Relaxed structures from a DFT study of a free-standing (110) film of 8 cation layers cut from polar orthorhombic (Pca21) HfO2; polar axis c, with 2 H2O taken up on each face per 36 Å² cell

They can include metastable forms, forms that only their symmetry keeps from distorting, and reference structures, such as a clean host or a free molecule. Many lattices were held, and may come from another functional. Learned potentials proposed many of the starting structures, and made any amorphous part.

A film (8 H, 16 Hf and 36 O atoms), relaxed in r2SCAN+rVV10:
60
Lattice="5.0381 0 0 0 7.2419 0 0 0 31.9" pbc="T T F"
H 1.376 3.558 7.007
H 0.854 1.059 7.553
O 1.32 3.037 7.808
O 0.659 0.168 7.887
H 3.598 0.87 8.585
H 4.4 5.277 8.573
O 3.133 0.724 9.418
O 4.962 5.197 9.352
Hf 1.324 3.525 9.739
O 2.396 5.32 9.711
Hf 1.249 7.013 9.732
O 0.573 1.708 10.271
O 3.101 3.173 10.689
Hf 3.73 5.186 11.254
Hf 3.823 1.414 11.367
O 0.002 6.802 11.49
O 0.48 4.081 11.596
O 2.525 7.037 11.627
O 5.03 1.737 13.031
O 3.009 4.63 13.055
O 2.511 1.902 13.158
Hf 1.256 0.046 13.273
Hf 1.222 3.55 13.418
O 0.518 5.5 13.913
O 3.055 6.989 14.364
Hf 3.75 1.687 14.869
Hf 3.748 5.192 14.992
O 5.002 3.366 15.125
O 0.544 0.639 15.208
O 2.484 3.497 15.251
O 3.063 1.142 16.692
O 5.003 5.526 16.65
O 2.483 5.657 16.775
Hf 1.229 3.831 16.909
Hf 1.231 0.094 17.03
O 0.536 2.034 17.535
O 3.039 3.524 17.986
Hf 3.741 5.473 18.482
Hf 3.775 1.735 18.627
O 5.03 7.121 18.741
O 0.491 4.394 18.846
O 2.512 0.044 18.87
O 0.006 1.987 20.274
O 3.001 4.942 20.305
O 2.521 2.22 20.408
Hf 1.305 0.368 20.533
Hf 1.212 3.838 20.646
O 0.582 5.851 21.211
O 3.093 0.073 21.629
Hf 3.769 2.01 22.167
O 4.916 3.704 22.188
Hf 3.845 5.498 22.161
O 0.616 1.058 22.481
O 2.444 3.826 22.549
H 1.071 0.901 23.317
H 1.881 3.746 23.327
O 3.19 1.613 24.015
O 3.848 5.986 24.092
H 3.384 0.722 24.349
H 3.902 5.465 24.893

A film (8 H, 16 Hf and 36 O atoms), relaxed in r2SCAN+rVV10:
60
Lattice="5.0381 0 0 0 7.2419 0 0 0 31.8" pbc="T T F"
H 1.445 3.548 6.983
H 0.911 1.044 7.514
O 0.725 0.153 7.85
O 1.377 3.027 7.783
H 4.419 5.272 8.548
H 3.575 0.924 8.555
O 4.983 5.188 9.325
O 3.161 0.708 9.399
Hf 1.348 3.517 9.714
O 2.417 5.311 9.691
Hf 1.271 7.005 9.706
O 0.593 1.701 10.241
O 3.123 3.163 10.662
Hf 3.753 5.177 11.23
Hf 3.845 1.405 11.343
O 0.023 6.794 11.468
O 0.502 4.071 11.571
O 2.547 7.029 11.601
O 0.013 1.729 13.006
O 3.031 4.62 13.029
O 2.532 1.893 13.133
Hf 1.277 0.037 13.247
Hf 1.243 3.541 13.393
O 0.54 5.491 13.888
O 3.077 6.98 14.338
Hf 3.77 1.678 14.843
Hf 3.769 5.183 14.966
O 5.022 3.357 15.099
O 0.565 0.631 15.182
O 2.504 3.489 15.225
O 5.023 5.517 16.623
O 3.083 1.133 16.665
O 2.502 5.647 16.75
Hf 1.247 3.821 16.881
Hf 1.251 0.085 17.003
O 0.555 2.024 17.509
O 3.052 3.512 17.961
Hf 3.757 5.464 18.458
Hf 3.796 1.728 18.6
O 0.014 7.108 18.715
O 2.534 0.042 18.841
O 0.498 4.375 18.819
O 0.024 1.968 20.256
O 2.995 4.952 20.267
O 2.541 2.21 20.386
Hf 1.322 0.345 20.503
Hf 1.23 3.829 20.614
O 0.591 5.836 21.189
O 3.096 0.06 21.627
Hf 3.783 1.974 22.14
O 4.924 3.67 22.156
Hf 3.862 5.466 22.159
O 0.656 1.063 22.447
O 2.452 3.812 22.532
H 0.877 0.609 23.267
H 1.838 3.758 23.273
O 4.01 6.036 24.022
O 3.356 1.571 24.056
H 3.738 6.91 24.347
H 3.484 2.139 24.817

A film (8 H, 16 Hf and 36 O atoms), relaxed in r2SCAN+rVV10:
60
Lattice="5.0381 0 0 0 7.2419 0 0 0 31.8" pbc="T T F"
H 0.956 6.876 7.006
H 1.217 2.107 7.476
O 0.828 0.199 7.77
O 1.492 2.979 7.802
H 3.396 1.161 8.556
H 4.357 5.255 8.552
O 4.969 5.2 9.294
O 3.173 0.708 9.377
Hf 1.341 3.547 9.667
O 2.404 5.343 9.669
Hf 1.263 7.038 9.684
O 0.576 1.71 10.196
O 3.109 3.177 10.635
Hf 3.747 5.184 11.211
Hf 3.84 1.426 11.321
O 0.021 6.802 11.437
O 0.473 4.059 11.557
O 2.542 7.045 11.57
O 0.011 1.727 12.984
O 3.013 4.637 13.006
O 2.53 1.904 13.109
Hf 1.274 0.041 13.224
Hf 1.234 3.547 13.366
O 0.527 5.499 13.861
O 3.07 6.988 14.315
Hf 3.766 1.685 14.82
Hf 3.762 5.19 14.944
O 5.016 3.364 15.073
O 0.561 0.637 15.159
O 2.5 3.495 15.203
O 3.08 1.139 16.642
O 5.018 5.523 16.598
O 2.497 5.654 16.727
Hf 1.242 3.828 16.857
Hf 1.247 0.091 16.98
O 0.551 2.03 17.485
O 3.047 3.519 17.937
Hf 3.753 5.471 18.434
Hf 3.793 1.735 18.576
O 0.01 7.114 18.691
O 2.53 0.049 18.817
O 0.494 4.382 18.795
O 0.021 1.974 20.232
O 2.992 4.958 20.244
O 2.538 2.217 20.362
Hf 1.32 0.351 20.479
Hf 1.228 3.835 20.59
O 0.588 5.842 21.165
O 3.094 0.067 21.603
Hf 3.781 1.98 22.116
O 4.922 3.676 22.131
Hf 3.86 5.472 22.135
O 0.654 1.07 22.423
O 2.449 3.818 22.508
H 0.876 0.616 23.243
H 1.836 3.764 23.25
O 3.354 1.577 24.031
O 4.011 6.041 23.998
H 3.739 6.915 24.324
H 3.48 2.145 24.794
